Relaxed point defects in BaIn2Te4 (I422)

Each is one defect in a periodic cell, named by the atoms that it adds and removes. Nearby atoms may have rearranged, and its site needn't be the most stable one. Unless it was free, the lattice is the bulk crystal's, which may come from another functional.

One Te vacancy (Ba8In16Te31, charge +2), relaxed in r2SCAN+rVV10:
55
Lattice="8.5704 -8.5704 7.121 8.5704 8.5704 7.121 -8.5704 -8.5704 7.121" pbc="T T T"
In 4.236 0.019 3.539
Ba -4.233 -4.271 3.551
In 0.021 -4.284 3.56
Ba 4.364 4.274 3.659
Te 1.575 -5.808 5.346
Te -1.516 -2.708 5.325
Te 2.737 -1.541 5.332
Te 5.818 1.532 5.338
In 7.679 -4.736 6.665
In 4.343 -8.581 7.129
In -4.287 -8.486 7.111
Ba 0.015 -8.519 7.114
In 0.009 -4.262 7.11
In 4.303 -0.056 7.131
Ba 0.032 -0.011 7.202
Te 2.77 -6.992 8.842
Te -2.757 -10.057 8.866
Te -5.85 -6.942 8.899
Te 6.813 -6.043 8.898
Te -1.532 -5.804 8.898
Te 1.561 -2.725 8.895
Te 5.917 -1.566 8.893
Te 2.799 1.528 8.92
Te 7.051 2.751 8.886
Te 10.131 5.846 8.903
Te 5.869 -10.086 8.951
In 0.121 -12.782 10.637
In 12.804 0.027 10.647
In 4.278 -8.514 10.665
In 0.027 -4.277 10.67
Ba 4.228 -4.203 10.705
In 4.373 0.003 10.677
In 8.127 -5.163 11.122
Te -1.586 -11.153 12.267
Te 7.229 -2.777 12.251
Te -1.511 -2.716 12.443
Te 14.464 1.549 12.437
Te 2.746 -10.062 12.458
Te 5.834 -6.96 12.478
Te 1.568 -5.799 12.47
Te 2.782 -1.496 12.45
Te 11.362 -1.537 12.454
Te 5.863 1.582 12.458
Te 10.275 -5.871 12.644
Te 1.507 -14.194 12.671
Ba -0.013 -8.494 14.132
In 0.012 -4.256 14.242
Ba 0.08 -0.058 14.212
In 4.315 -8.624 14.263
In 8.645 -4.168 14.279
Te 2.73 -7.037 15.953
Te 7.102 -5.751 16.019
Te 10.213 -2.643 16.019
Te 5.824 -10.125 16.079
Ba 4.289 -4.255 17.703

One Te vacancy (Ba8In16Te31, charge -2), relaxed in r2SCAN+rVV10:
55
Lattice="8.5704 -8.5704 7.121 8.5704 8.5704 7.121 -8.5704 -8.5704 7.121" pbc="T T T"
In 4.263 -0.028 3.548
Te -1.57 -2.775 5.317
Te 2.711 -1.574 5.326
Te 5.812 1.528 5.338
Te 1.516 -5.851 5.355
In -0.031 -4.297 7.126
In 4.248 -0.025 7.118
In 8.545 4.298 7.112
Ba 8.548 -8.386 7.157
Te -2.764 -10.131 8.901
Te 5.827 -10.129 8.895
Te -5.787 -7.015 8.868
Te 2.733 -7.03 8.898
Te -1.561 -5.842 8.912
Te 7.188 -5.668 8.898
Te 1.565 -2.791 8.9
Te 5.836 -1.508 8.913
Te 2.724 1.52 8.894
Te 7.014 2.719 8.873
Te 10.067 5.845 8.905
In 9.143 -3.981 10.461
Ba 4.47 -4.305 10.64
In 4.268 -8.596 10.675
In 0.008 -4.312 10.683
In 4.254 0.023 10.7
In 12.831 -0.041 10.694
In 8.553 4.245 10.669
In -0.062 -12.86 10.756
Ba 12.739 -4.345 10.828
Te -1.737 -11.287 12.318
Te 2.711 -10.168 12.432
Te -1.524 -2.715 12.434
Te 7.133 -2.718 12.382
Te 14.342 1.546 12.45
Te 1.557 -14.301 12.517
Te 5.825 -7.084 12.478
Te 1.571 -5.806 12.481
Te 2.724 -1.565 12.452
Te 11.267 -1.577 12.478
Te 5.843 1.557 12.457
Te 10.142 -6.022 12.594
Ba -0.064 -8.691 14.083
In 8.57 -4.339 14.146
In 4.238 -8.606 14.226
In 4.311 -0.04 14.209
In 12.831 -0.023 14.243
Ba 8.544 -8.589 14.287
Ba 8.542 -0.056 14.253
In 0.307 -12.292 14.443
Te 5.706 -10.226 16.019
Te 2.632 -7.151 16.025
Te 7.01 -5.835 16.006
Te 10.064 -2.795 16.019
Ba 4.263 -4.311 17.743
Ba 12.792 -4.303 17.785

One Te vacancy (Ba8In16Te31, charge +1, atomic moments summing to 0.6 μB), relaxed in r2SCAN+rVV10:
55
Lattice="8.5704 -8.5704 7.121 8.5704 8.5704 7.121 -8.5704 -8.5704 7.121" pbc="T T T"
In 4.237 0.019 3.533
Ba -4.237 -4.268 3.562
In 0.014 -4.282 3.558
Ba 4.348 4.267 3.682
Te 1.575 -5.805 5.342
Te -1.518 -2.713 5.33
Te 2.738 -1.541 5.33
Te 5.814 1.533 5.34
In 7.61 -4.793 6.566
In 4.348 -8.555 7.112
In -4.293 -8.483 7.108
Ba 0.018 -8.52 7.109
In 0.011 -4.267 7.113
In 4.299 -0.056 7.137
Ba 0.02 -0.024 7.219
Te -2.761 -10.052 8.854
Te 5.875 -10.067 8.937
Te 2.791 -6.978 8.854
Te -5.853 -6.938 8.898
Te 6.861 -5.998 8.896
Te -1.526 -5.811 8.906
Te 1.576 -2.732 8.891
Te 5.919 -1.57 8.894
Te 2.806 1.524 8.939
Te 7.043 2.758 8.877
Te 10.12 5.86 8.908
In 0.15 -12.751 10.638
In 4.301 -8.507 10.679
In 0.047 -4.287 10.672
Ba 4.258 -4.219 10.707
In 4.377 -0.007 10.683
In 8.065 -5.246 11.227
Te -1.589 -11.121 12.219
Te 7.244 -2.748 12.272
Te 2.731 -10.069 12.426
Te -1.5 -2.703 12.42
Te 14.457 1.552 12.389
Te 5.839 -6.972 12.527
Te 1.584 -5.787 12.49
Te 11.358 -1.557 12.484
Te 2.778 -1.504 12.453
Te 5.866 1.581 12.458
Te 1.536 -14.191 12.638
Te 10.31 -5.865 12.692
Ba -0.019 -8.506 14.105
In 0.003 -4.237 14.239
Ba 0.065 -0.022 14.204
In 4.28 -8.631 14.293
In 8.679 -4.131 14.278
Te 2.646 -7.041 15.978
Te 7.126 -5.723 16.016
Te 10.237 -2.614 16.023
Te 5.82 -10.212 16.054
In 4.23 -8.578 17.741
Ba 4.269 -4.269 17.688

One Te vacancy (Ba8In16Te31, charge -1, atomic moments summing to 0.6 μB), relaxed in r2SCAN+rVV10:
55
Lattice="8.5704 -8.5704 7.121 8.5704 8.5704 7.121 -8.5704 -8.5704 7.121" pbc="T T T"
In 4.259 -0.002 3.553
Te -1.56 -2.763 5.313
Te 2.726 -1.559 5.33
Te 5.823 1.539 5.339
Te 1.523 -5.847 5.359
Ba 8.558 -8.455 7.143
In -0.029 -4.289 7.122
In 4.279 -0.033 7.117
In 8.563 4.306 7.115
In 8.722 -3.908 7.382
Te -2.763 -10.113 8.91
Te 5.815 -10.134 8.914
Te -5.802 -6.992 8.877
Te 2.727 -7.041 8.88
Te -1.551 -5.836 8.913
Te 7.042 -5.815 8.897
Te 1.56 -2.766 8.889
Te 5.862 -1.52 8.912
Te 2.744 1.522 8.88
Te 7.019 2.735 8.871
Te 10.086 5.847 8.91
In 8.95 -4.14 10.405
In 4.268 -8.572 10.676
In 0.019 -4.299 10.677
Ba 4.401 -4.295 10.651
In 4.278 0.014 10.688
In 12.837 -0.035 10.685
In 8.564 4.25 10.671
In -0.027 -12.856 10.753
Ba 12.788 -4.326 10.806
Te 7.162 -2.733 12.314
Te -1.654 -11.306 12.411
Te 2.709 -10.142 12.442
Te -1.522 -2.72 12.435
Te 14.365 1.534 12.442
Te 5.819 -7.06 12.478
Te 10.124 -5.938 12.504
Te 1.567 -5.811 12.477
Te 11.285 -1.575 12.469
Te 2.739 -1.548 12.451
Te 5.84 1.554 12.46
Te 1.546 -14.273 12.593
Ba -0.038 -8.633 14.103
In 4.249 -8.594 14.23
In 8.576 -4.305 14.156
In 4.296 -0.012 14.223
Ba 8.547 -0.042 14.238
In 12.853 -0.025 14.239
Ba 8.551 -8.573 14.26
Te 5.725 -10.211 16.013
Te 2.642 -7.137 16.023
Te 7.032 -5.814 16.009
Te 10.073 -2.777 16.021
Ba 4.28 -4.305 17.77
Ba 12.811 -4.312 17.794

One Ba vacancy (Ba7In16Te32, charge -2), relaxed in r2SCAN+rVV10:
55
Lattice="8.5704 -8.5704 7.121 8.5704 8.5704 7.121 -8.5704 -8.5704 7.121" pbc="T T T"
Te -1.523 -2.756 5.309
Te 2.757 -1.526 5.321
Te 5.841 1.546 5.348
Te 1.552 -5.84 5.362
In -0.009 -4.287 7.114
Ba 0 0.002 7.113
In 4.303 -0.014 7.112
In 8.563 4.422 7.115
Te -2.762 -10.097 8.894
Te 5.876 -10.113 8.945
Te -5.871 -7.021 8.904
Te 2.773 -7.041 8.855
Te 7.029 -5.871 8.92
Te -1.546 -5.845 8.879
Te 1.528 -2.755 8.901
Te 10.1 -2.765 8.879
Te 5.848 -1.542 8.898
Te 2.76 1.531 8.88
Te 7.042 2.769 8.871
Te 10.118 5.875 8.931
In -4.293 -8.512 10.649
In 8.627 4.27 10.65
In 0.056 -12.87 10.694
In 4.271 -8.606 10.652
In -0.037 -4.3 10.695
Ba 4.291 -4.276 10.671
In 8.536 -4.297 10.651
In 4.278 -0.034 10.693
In 12.848 0.059 10.696
Ba 4.29 4.288 10.678
Te 1.548 -14.442 12.441
Te -1.526 -11.336 12.449
Te -1.542 -2.698 12.404
Te 7.034 -2.722 12.446
Te 2.698 -1.542 12.419
Te 14.449 1.549 12.422
Te 2.725 -10.118 12.463
Te 5.815 -7.045 12.451
Te 1.53 -5.8 12.49
Te 10.102 -5.813 12.466
Te 11.346 -1.531 12.467
Te 5.801 1.533 12.471
In -0.009 -12.963 14.232
Ba 0.003 -8.56 14.235
In 4.282 -8.584 14.234
In 8.564 -4.263 14.233
In 4.174 -0.012 14.234
Ba 8.58 0.003 14.235
In 12.995 -0.012 14.232
Te 5.817 -10.096 16.036
Te 2.732 -7.019 15.986
Te 7.044 -5.813 16.013
Te 10.118 -2.727 16.007
Ba 4.29 -12.847 17.787
Ba 4.296 -4.276 17.793

One Ba vacancy (Ba7In16Te32, charge -1, atomic moments summing to 0.6 μB), loosely relaxed in r2SCAN+rVV10:
55
Lattice="8.5704 -8.5704 7.121 8.5704 8.5704 7.121 -8.5704 -8.5704 7.121" pbc="T T T"
Te -1.523 -2.757 5.312
Te 2.761 -1.533 5.326
Te 5.84 1.553 5.343
Te 1.557 -5.84 5.357
In 8.556 -4.392 7.11
In -0.008 -4.289 7.114
In 4.305 -0.013 7.114
In 8.56 4.43 7.114
Te 2.794 -7.037 8.843
Te -2.781 -10.11 8.895
Te 5.897 -10.108 8.947
Te -5.9 -7.047 8.904
Te 7.051 -5.903 8.92
Te -1.55 -5.845 8.884
Te 1.528 -2.756 8.901
Te 10.109 -2.786 8.871
Te 5.844 -1.547 8.904
Te 2.762 1.536 8.879
Te 7.04 2.788 8.865
Te 10.103 5.905 8.928
Ba -4.265 -12.834 10.674
In 4.277 -8.598 10.657
In -4.294 -8.522 10.659
In -0.031 -4.297 10.69
Ba 4.299 -4.268 10.671
In 8.546 -4.299 10.658
In 4.276 -0.025 10.688
In 12.852 0.049 10.687
Ba 4.294 4.29 10.675
In 8.62 4.274 10.656
Te 1.521 -14.471 12.44
Te -1.536 -2.672 12.401
Te 7.028 -2.727 12.44
Te 2.671 -1.525 12.419
Te 14.478 1.53 12.424
Te -1.537 -11.349 12.451
Te 2.727 -10.122 12.456
Te 5.815 -7.041 12.454
Te 1.53 -5.782 12.501
Te 10.109 -5.81 12.469
Te 11.359 -1.533 12.47
Te 5.782 1.54 12.482
Ba 0.001 -8.562 14.232
In 4.28 -8.582 14.232
Ba 8.571 -8.563 14.233
In 8.565 -4.262 14.232
In 4.174 -0.019 14.236
Ba 8.58 0 14.234
In 12.998 -0.019 14.23
Te 5.816 -10.097 16.031
Te 2.734 -7.014 15.988
Te 7.04 -5.812 16.009
Te 10.126 -2.732 16.012
Ba 4.29 -12.84 17.793
In 8.615 -4.298 17.807

One In vacancy (Ba8In15Te32, charge -3), relaxed in r2SCAN+rVV10:
55
Lattice="8.5704 -8.5704 7.121 8.5704 8.5704 7.121 -8.5704 -8.5704 7.121" pbc="T T T"
Te -1.544 -2.749 5.319
Te 2.689 -1.51 5.282
Te 1.543 -5.825 5.355
Te 5.824 1.561 5.356
In -0.008 -4.274 7.116
In 4.254 -0.011 7.095
In 8.561 4.294 7.117
Te -5.761 -6.97 8.838
Te -2.718 -10.081 8.921
Te 5.831 -10.135 8.901
Te 2.692 -7.058 8.924
Te 6.876 -5.858 8.934
Te -1.542 -5.827 8.889
Te 1.543 -2.748 8.9
Te 10.262 -2.718 8.937
Te 5.769 -1.582 8.886
Te 2.725 1.516 8.881
Te 7.053 2.709 8.889
Te 10.083 5.864 8.894
In 8.576 -4.298 10.404
Ba -4.227 -12.809 10.669
In 4.29 -8.589 10.683
In -4.287 -8.523 10.663
In 0.004 -4.299 10.685
Ba 4.339 -4.33 10.682
Ba 12.806 -4.233 10.681
In 4.253 -0.017 10.671
In 12.835 0.039 10.687
In 8.578 4.271 10.669
In 0 -12.865 10.944
Te 1.693 -14.404 12.444
Te -1.69 -11.268 12.388
Te 10.056 -5.814 12.415
Te 7.089 -2.753 12.385
Te -1.516 -2.71 12.449
Te 11.291 -1.516 12.448
Te 5.878 1.511 12.408
Te 2.801 -10.158 12.481
Te 5.846 -7.059 12.457
Te 1.52 -5.856 12.479
Te 2.735 -1.567 12.465
Te 14.333 1.593 12.494
Ba 0.001 -16.881 14.234
Ba 0.004 -8.819 14.236
Ba 8.57 -8.522 14.237
In 8.561 -4.28 14.236
In 4.334 -0.028 14.213
Ba 8.571 -0.042 14.238
In 4.331 -8.578 14.257
In 12.824 -0.027 14.258
Te 2.745 -7.007 15.987
Te 5.887 -10.075 16.083
Te 7.082 -5.816 16.069
Te 10.054 -2.76 16.072
Ba 12.799 -4.325 17.791

One In vacancy (Ba8In15Te32, charge -2, atomic moments summing to 0.6 μB), relaxed in r2SCAN+rVV10:
55
Lattice="8.5704 -8.5704 7.121 8.5704 8.5704 7.121 -8.5704 -8.5704 7.121" pbc="T T T"
In 4.281 0.022 3.56
Te -1.544 -2.748 5.313
Te 2.693 -1.523 5.309
Te 1.541 -5.827 5.352
Te 5.832 1.534 5.367
Ba 8.565 -8.347 7.131
In -0.01 -4.275 7.114
In 4.257 -0.019 7.114
In 8.563 4.295 7.116
Te 10.256 -2.853 8.837
Te -2.715 -10.099 8.934
Te 5.839 -10.099 8.887
Te 2.696 -7.05 8.899
Te -5.765 -6.986 8.872
Te -1.543 -5.826 8.892
Te 6.867 -5.781 8.871
Te 1.543 -2.748 8.899
Te 5.781 -1.569 8.908
Te 2.727 1.536 8.892
Te 7.055 2.707 8.885
Te 10.087 5.863 8.892
In 8.567 -4.316 10.454
Ba 4.272 4.27 10.644
In 4.284 -8.566 10.67
In 0.006 -4.298 10.683
Ba 4.316 -4.305 10.7
Ba 12.851 -4.26 10.708
In 4.273 0.006 10.679
In 12.848 0.023 10.674
In 8.579 4.271 10.666
In 0 -12.853 10.901
Te 5.845 -7.04 12.448
Te 10.061 -5.818 12.42
Te -1.511 -2.705 12.448
Te 7.089 -2.75 12.384
Te 11.287 -1.537 12.425
Te 5.87 1.53 12.433
Te 1.692 -14.277 12.549
Te -1.701 -11.355 12.453
Te 2.795 -10.142 12.453
Te 1.516 -5.86 12.479
Te 2.72 -1.512 12.471
Te 14.34 1.582 12.471
Ba -0.007 -8.782 14.218
In 4.331 -8.587 14.24
Ba 8.57 -8.529 14.235
In 8.561 -4.28 14.238
In 4.336 -0.016 14.234
Ba 8.57 -0.04 14.237
In 12.822 -0.019 14.235
Te 2.73 -7.05 15.978
Te 5.874 -10.097 16.063
Te 7.084 -5.822 16.077
Te 10.059 -2.753 16.07
Ba 4.307 -4.252 17.771

One interstitial Te atom (Ba8In16Te33, charge -2), relaxed in r2SCAN+rVV10:
57
Lattice="8.5704 -8.5704 7.121 8.5704 8.5704 7.121 -8.5704 -8.5704 7.121" pbc="T T T"
Ba 0.081 -0.148 0.198
In -0.009 -3.579 3.565
Te -0.02 -0.754 3.556
In 4.298 0.025 3.575
Te 1.417 -5.613 5.191
Te 2.911 -1.577 5.437
Te 5.884 1.571 5.357
Te -2.056 -3.033 5.78
Ba -0.104 -0.164 6.911
In -0.083 -4.365 7.16
In 4.448 -0.043 7.161
Ba 8.569 0.044 7.187
Te 5.654 -10.131 8.805
Te -5.712 -6.988 8.83
Te 2.758 1.513 8.804
Te -2.674 -10.095 8.936
Te 2.665 -6.989 8.86
Te 7.001 -5.853 8.875
Te 1.498 -2.757 8.887
Te 10.11 -2.796 8.887
Te -1.527 -5.951 8.995
Te 5.959 -1.555 9.003
Te 7.149 2.953 9.056
In 4.234 -8.532 10.648
In 4.27 0.016 10.635
Ba -4.264 -4.293 10.694
In -0.001 -4.319 10.683
Ba 4.238 -4.296 10.662
In 8.561 -4.349 10.668
In 12.827 0.017 10.712
Te 11.149 -1.558 12.347
Te -1.514 -11.324 12.449
Te 2.663 -10.097 12.417
Te 1.523 -5.944 12.378
Te 7.021 -2.782 12.448
Te 2.769 -1.537 12.401
Te 5.844 1.517 12.41
Te 1.518 -14.473 12.456
Te 5.694 -6.989 12.516
Te 10.116 -5.849 12.467
Te -1.516 -2.762 12.468
Te 14.359 1.504 12.531
In -0.002 -12.898 14.223
In 0.065 -4.358 14.206
In 8.537 -4.33 14.24
In 4.352 -0.054 14.208
In 12.674 -0.055 14.188
Ba 8.554 0.042 14.163
In 4.214 -8.633 14.262
Te 2.041 -3.027 15.576
Te 2.711 -7.05 16.04
Te 7.038 -5.906 16.022
Te 10.076 -2.758 15.997
Te 5.785 -10.104 16.089
Ba 4.321 -4.338 17.803
In 8.571 -4.337 17.79
Ba 12.808 -4.326 17.774

One interstitial Te atom (Ba8In16Te33, charge -1, atomic moments summing to 0.6 μB), loosely relaxed in r2SCAN+rVV10:
57
Lattice="8.5704 -8.5704 7.121 8.5704 8.5704 7.121 -8.5704 -8.5704 7.121" pbc="T T T"
Ba 0.099 -0.114 0.119
Te -0.009 -0.694 3.548
In -0.004 -3.647 3.559
Ba 4.289 4.281 3.566
Te 1.436 -5.638 5.201
Te 2.842 -1.553 5.286
Te 5.865 1.565 5.363
Te -2.004 -3.046 5.727
Ba -0.107 -0.111 6.982
In 8.537 -4.303 7.109
In 4.322 0.004 7.117
In -0.059 -4.374 7.165
Ba 8.548 0.036 7.204
Te -5.714 -7 8.815
Te 2.695 1.51 8.836
Te -2.667 -10.117 8.899
Te 2.688 -7.001 8.851
Te 7.006 -5.858 8.883
Te 1.507 -2.766 8.887
Te 10.099 -2.783 8.901
Te 5.848 -1.565 8.899
Te 5.714 -10.117 8.961
Te -1.533 -5.952 8.977
Te 7.127 2.927 9.051
In -4.203 -8.529 10.639
In 4.25 -0.008 10.627
In 4.153 -8.531 10.713
In 8.569 -4.351 10.671
In 0 -4.329 10.678
Ba 4.267 -4.29 10.661
In 12.843 -0.005 10.724
Te -1.535 -11.315 12.43
Te 1.521 -5.947 12.392
Te 7.034 -2.769 12.427
Te 2.769 -1.569 12.414
Te 5.841 1.506 12.383
Te 1.51 -14.451 12.478
Te 2.644 -10.122 12.469
Te 5.693 -7.007 12.521
Te 10.116 -5.855 12.473
Te -1.523 -2.77 12.455
Te 11.277 -1.57 12.469
Te 14.425 1.509 12.496
Ba 8.577 0.037 14.145
In 0.028 -4.37 14.196
In 8.561 -4.303 14.232
In 4.352 -0.059 14.189
In 12.817 0.006 14.235
In 4.215 -8.636 14.285
Te 1.986 -3.034 15.615
Te 7.033 -5.878 15.999
Te 10.088 -2.747 16.017
Te 5.791 -10.126 16.086
Te 2.712 -7.062 16.067
Ba 4.325 -4.333 17.803
In 8.568 -4.335 17.791
Ba 12.799 -4.334 17.784

One interstitial Ba atom (Ba9In16Te32, charge +2), relaxed in r2SCAN+rVV10:
57
Lattice="8.5704 -8.5704 7.121 8.5704 8.5704 7.121 -8.5704 -8.5704 7.121" pbc="T T T"
Ba 4.239 -4.236 3.562
Te 1.561 -5.829 5.348
Te 5.829 1.559 5.328
Te -1.505 -2.72 5.362
Te 2.716 -1.505 5.378
Ba 0.006 -8.561 7.118
In 4.279 -8.517 7.099
In 0.055 -4.283 7.14
In 4.302 0.052 7.138
In 8.488 4.29 7.104
Te -5.862 -7.077 8.845
Te -2.741 -10.129 8.925
Te 5.853 -10.068 8.873
Te 2.741 -7.004 8.894
Te 7.067 -5.855 8.853
Te -1.56 -5.823 8.852
Te 10.127 -2.74 8.913
Te 5.821 -1.556 8.88
Te 2.804 1.604 8.932
Te 7.003 2.738 8.91
Te 10.064 5.858 8.863
Te 1.597 -2.803 8.96
In 0.006 -12.789 10.677
Ba 4.328 -12.808 10.681
In -4.259 -8.564 10.679
In 4.231 -8.565 10.679
Ba 8.57 -8.568 10.681
In 0.003 -4.378 10.681
Ba 4.333 -4.329 10.679
In 8.574 -4.261 10.678
Ba 12.809 -4.327 10.679
In 4.351 0.013 10.68
In 12.764 0.012 10.678
In 8.576 4.232 10.68
Te 1.6 -14.337 12.42
Te 2.733 -10.135 12.446
Te -1.597 -2.794 12.388
Te 7.01 -2.738 12.432
Te 2.794 -1.6 12.396
Te 14.335 1.6 12.41
Te -1.556 -11.315 12.481
Te 5.852 -7.075 12.5
Te 10.059 -5.863 12.516
Te 1.561 -5.809 12.525
Te 11.317 -1.559 12.496
Te 5.814 1.558 12.511
In 0.054 -12.836 14.218
Ba 0.007 -8.562 14.239
In 4.292 -0.083 14.221
In 4.286 -8.655 14.257
In 8.492 -4.269 14.258
Ba 8.572 -8.566 14.77
Te 2.76 -7.005 15.954
Te 10.128 -2.753 15.978
Te 5.775 -10.163 16.095
Te 6.967 -5.77 16.071
Ba 8.569 -8.565 20.83

One interstitial In atom (Ba8In17Te32, charge +3), relaxed in r2SCAN+rVV10:
57
Lattice="8.5704 -8.5704 7.121 8.5704 8.5704 7.121 -8.5704 -8.5704 7.121" pbc="T T T"
Ba 4.264 -4.21 3.55
In -0.559 -1.041 3.754
Te 2.432 -1.39 5.239
Te 1.685 -5.959 5.346
Te 5.766 1.531 5.315
Te -1.587 -3.087 5.453
In 4.317 -8.364 7.054
In 8.54 -4.221 7.116
In 4.158 0.068 7.085
In 8.373 4.339 7.122
In 0.289 -4.416 7.223
Te -5.913 -7.03 8.837
Te 5.728 -1.564 8.768
Te 6.913 2.642 8.814
Te -2.816 -10.112 8.912
Te 5.824 -10.126 8.871
Te 2.743 -6.975 8.919
Te 7.061 -5.865 8.853
Te -1.473 -5.835 8.894
Te 10.085 -2.707 8.928
Te 1.638 -2.75 8.97
Te 2.74 1.586 8.961
Te 9.827 5.895 9.096
In 4.109 -8.667 10.634
In -4.351 -8.517 10.625
In 0.005 -12.786 10.672
In 0.037 -4.305 10.717
Ba 4.375 -4.292 10.682
In 8.578 -4.32 10.676
Ba 12.794 -4.314 10.667
In 4.334 -0.025 10.662
In 8.498 3.842 10.724
Te 6.223 -7.43 12.198
Te -1.567 -11.256 12.431
Te -1.59 -2.716 12.377
Te 7.032 -2.736 12.421
Te 2.769 -1.57 12.422
Te 14.438 1.638 12.368
Te 1.566 -14.296 12.466
Te 2.784 -10.201 12.508
Te 10.082 -5.85 12.5
Te 11.404 -1.5 12.502
Te 5.835 1.534 12.458
Te 1.584 -5.705 12.609
In 4.503 -8.76 14.192
Ba 0.026 -8.576 14.199
In 8.571 -4.245 14.229
In 4.252 -0.001 14.218
Ba 8.547 -0.048 14.254
Ba 8.602 -8.503 14.696
Te 2.96 -7.004 15.804
Te 6.981 -5.718 16.027
Te 10.141 -2.703 16.003
Te 5.906 -10.193 16.13
Ba 12.806 -4.322 17.748
In 4.292 -8.538 17.758
Ba 8.602 -8.5 21.051

One interstitial In atom (Ba8In17Te32, charge +1), relaxed in r2SCAN+rVV10:
57
Lattice="8.5704 -8.5704 7.121 8.5704 8.5704 7.121 -8.5704 -8.5704 7.121" pbc="T T T"
Ba -4.262 -4.262 3.562
Ba 4.264 -4.258 3.553
In -0.002 -0.002 3.559
Te -1.511 -2.707 5.322
Te 2.703 -1.509 5.335
Te 5.824 1.554 5.339
Te 1.558 -5.82 5.358
Ba -0.003 -8.56 7.122
In 4.296 -8.557 7.113
In 0.018 -4.264 7.127
In 4.284 0.014 7.123
In 8.525 4.302 7.114
Ba 0.002 0.003 7.351
Te -2.743 -10.119 8.912
Te 5.858 -10.083 8.916
Te -5.859 -7.056 8.884
Te 2.744 -7.014 8.884
Te 7.049 -5.859 8.9
Te -1.555 -5.819 8.872
Te 1.564 -2.761 8.932
Te 10.124 -2.748 8.898
Te 5.81 -1.56 8.895
Te 2.768 1.575 8.904
Te 7.01 2.741 8.897
Te 10.08 5.856 8.902
In 0.004 -12.84 10.677
In -4.265 -8.562 10.678
In 4.24 -8.563 10.681
In 0.003 -4.328 10.68
Ba 4.308 -4.302 10.688
In 8.576 -4.265 10.677
Ba 12.833 -4.303 10.677
In 4.302 0.01 10.677
In 12.814 0.008 10.68
In 8.574 4.237 10.681
Te -1.568 -2.758 12.416
Te 7.023 -2.738 12.443
Te 2.758 -1.565 12.429
Te 14.373 1.566 12.439
Te 1.568 -14.373 12.45
Te -1.56 -11.326 12.46
Te 2.737 -10.126 12.457
Te 5.858 -7.061 12.465
Te 10.084 -5.86 12.471
Te 1.551 -5.813 12.5
Te 11.32 -1.556 12.478
Te 5.817 1.551 12.483
In 0.009 -12.856 14.233
Ba 0.002 -8.566 14.242
In 4.299 -8.616 14.246
In 8.537 -4.284 14.243
In 4.281 -0.038 14.232
Te 2.754 -7.02 15.981
Te 6.999 -5.806 16.038
Te 10.123 -2.755 16.001
Te 5.811 -10.134 16.065
Ba 8.569 -8.567 21.129

One interstitial In atom (Ba8In17Te32, charge +2, atomic moments summing to 0.6 μB), relaxed in r2SCAN+rVV10:
57
Lattice="8.5704 -8.5704 7.121 8.5704 8.5704 7.121 -8.5704 -8.5704 7.121" pbc="T T T"
Ba 4.246 -4.249 3.562
In 0.003 0.003 3.561
Ba 4.253 4.254 3.558
Te -1.459 -2.652 5.29
Te 2.654 -1.457 5.299
Te 5.832 1.562 5.345
Te 1.57 -5.816 5.355
In 4.316 -8.539 7.116
In 0.039 -4.244 7.123
In 4.264 0.037 7.12
In 8.501 4.335 7.119
Ba 0.002 0 7.48
Te -2.737 -10.133 8.91
Te 5.915 -10.029 8.948
Te -5.921 -7.117 8.917
Te 2.749 -7.001 8.884
Te 7.111 -5.917 8.928
Te -1.565 -5.793 8.853
Te 1.583 -2.772 8.943
Te 10.132 -2.739 8.896
Te 5.802 -1.55 8.873
Te 2.777 1.597 8.916
Te 7.004 2.74 8.891
Te 10.026 5.921 8.94
In 0.005 -12.841 10.678
Ba 4.325 -12.813 10.682
In -4.22 -8.561 10.678
In 4.205 -8.565 10.681
In 0.005 -4.337 10.681
Ba 4.316 -4.321 10.679
In 8.574 -4.222 10.677
In 4.301 0.009 10.678
In 12.806 0.009 10.679
In 8.572 4.204 10.679
Te 1.591 -14.367 12.438
Te 5.919 -7.113 12.425
Te 10.022 -5.918 12.44
Te -1.587 -2.763 12.398
Te 7.007 -2.734 12.446
Te 2.757 -1.591 12.41
Te 14.359 1.588 12.427
Te -1.552 -11.339 12.484
Te 2.735 -10.132 12.464
Te 1.561 -5.783 12.531
Te 11.334 -1.558 12.497
Te 5.781 1.555 12.512
In 0.04 -12.874 14.236
Ba 0.006 -8.568 14.24
In 4.332 -8.643 14.241
In 8.497 -4.31 14.241
In 4.252 -0.077 14.237
Ba 8.563 -0.013 14.241
Te 2.788 -7.008 15.949
Te 10.117 -2.777 15.972
Te 5.808 -10.155 16.084
Te 6.975 -5.804 16.06
Ba 8.564 -8.567 21.001

Te in place of one Ba atom (Ba7In16Te33, charge +2), relaxed in r2SCAN+rVV10:
56
Lattice="8.5704 -8.5704 7.121 8.5704 8.5704 7.121 -8.5704 -8.5704 7.121" pbc="T T T"
In -0.076 -4.185 3.579
Ba -4.359 -4.423 3.805
Te 1.576 -5.73 5.298
Te 2.802 -1.536 5.347
Te 5.903 1.567 5.342
Te -1.607 -2.727 5.396
In 0.023 -4.244 7.137
Ba 0.058 0.025 7.144
In 4.373 -0.012 7.118
Ba 8.592 -0.015 7.189
In 8.519 4.245 7.189
Te 5.623 -10.119 8.727
Te 7.08 -6.008 8.835
Te 10.122 -2.847 8.831
Te 9.774 6.19 8.828
Te -2.756 -10.102 8.9
Te -5.925 -7.109 8.909
Te 2.65 -6.932 8.919
Te -1.491 -5.788 8.95
Te 1.581 -2.708 8.92
Te 5.874 -1.583 8.923
Te 2.817 1.54 8.869
Te 7 2.742 8.973
Ba -4.32 -4.347 10.566
Ba -4.209 -12.776 10.682
In -4.267 -8.516 10.677
In 4.215 -8.443 10.696
In 8.636 -4.417 10.653
In 0.088 -4.244 10.711
In 4.27 -0.061 10.685
Ba 4.302 -4.223 10.778
Te 11.208 -1.522 12.347
Te 1.407 -14.661 12.397
Te 5.874 -7.022 12.423
Te 7.115 -2.769 12.372
Te 2.639 -1.519 12.44
Te -1.461 -11.356 12.455
Te 2.767 -10.083 12.45
Te 10.189 -5.841 12.5
Te -1.554 -2.687 12.547
Te 5.81 1.471 12.503
Te 1.562 -5.783 12.565
Te 14.535 1.375 12.601
In 0.058 -12.998 14.172
In 4.345 -8.56 14.238
In 8.649 -4.237 14.224
In 4.183 -0.045 14.247
Ba 8.518 0.009 14.228
In 12.548 0.102 14.153
Te 16.406 -0.336 14.449
Te 5.859 -10.136 16.023
Te 2.837 -6.971 16.03
Te 7.051 -5.771 15.964
Te 10.219 -2.713 16.03
In 4.333 -8.614 17.781
In 8.645 -4.322 17.779
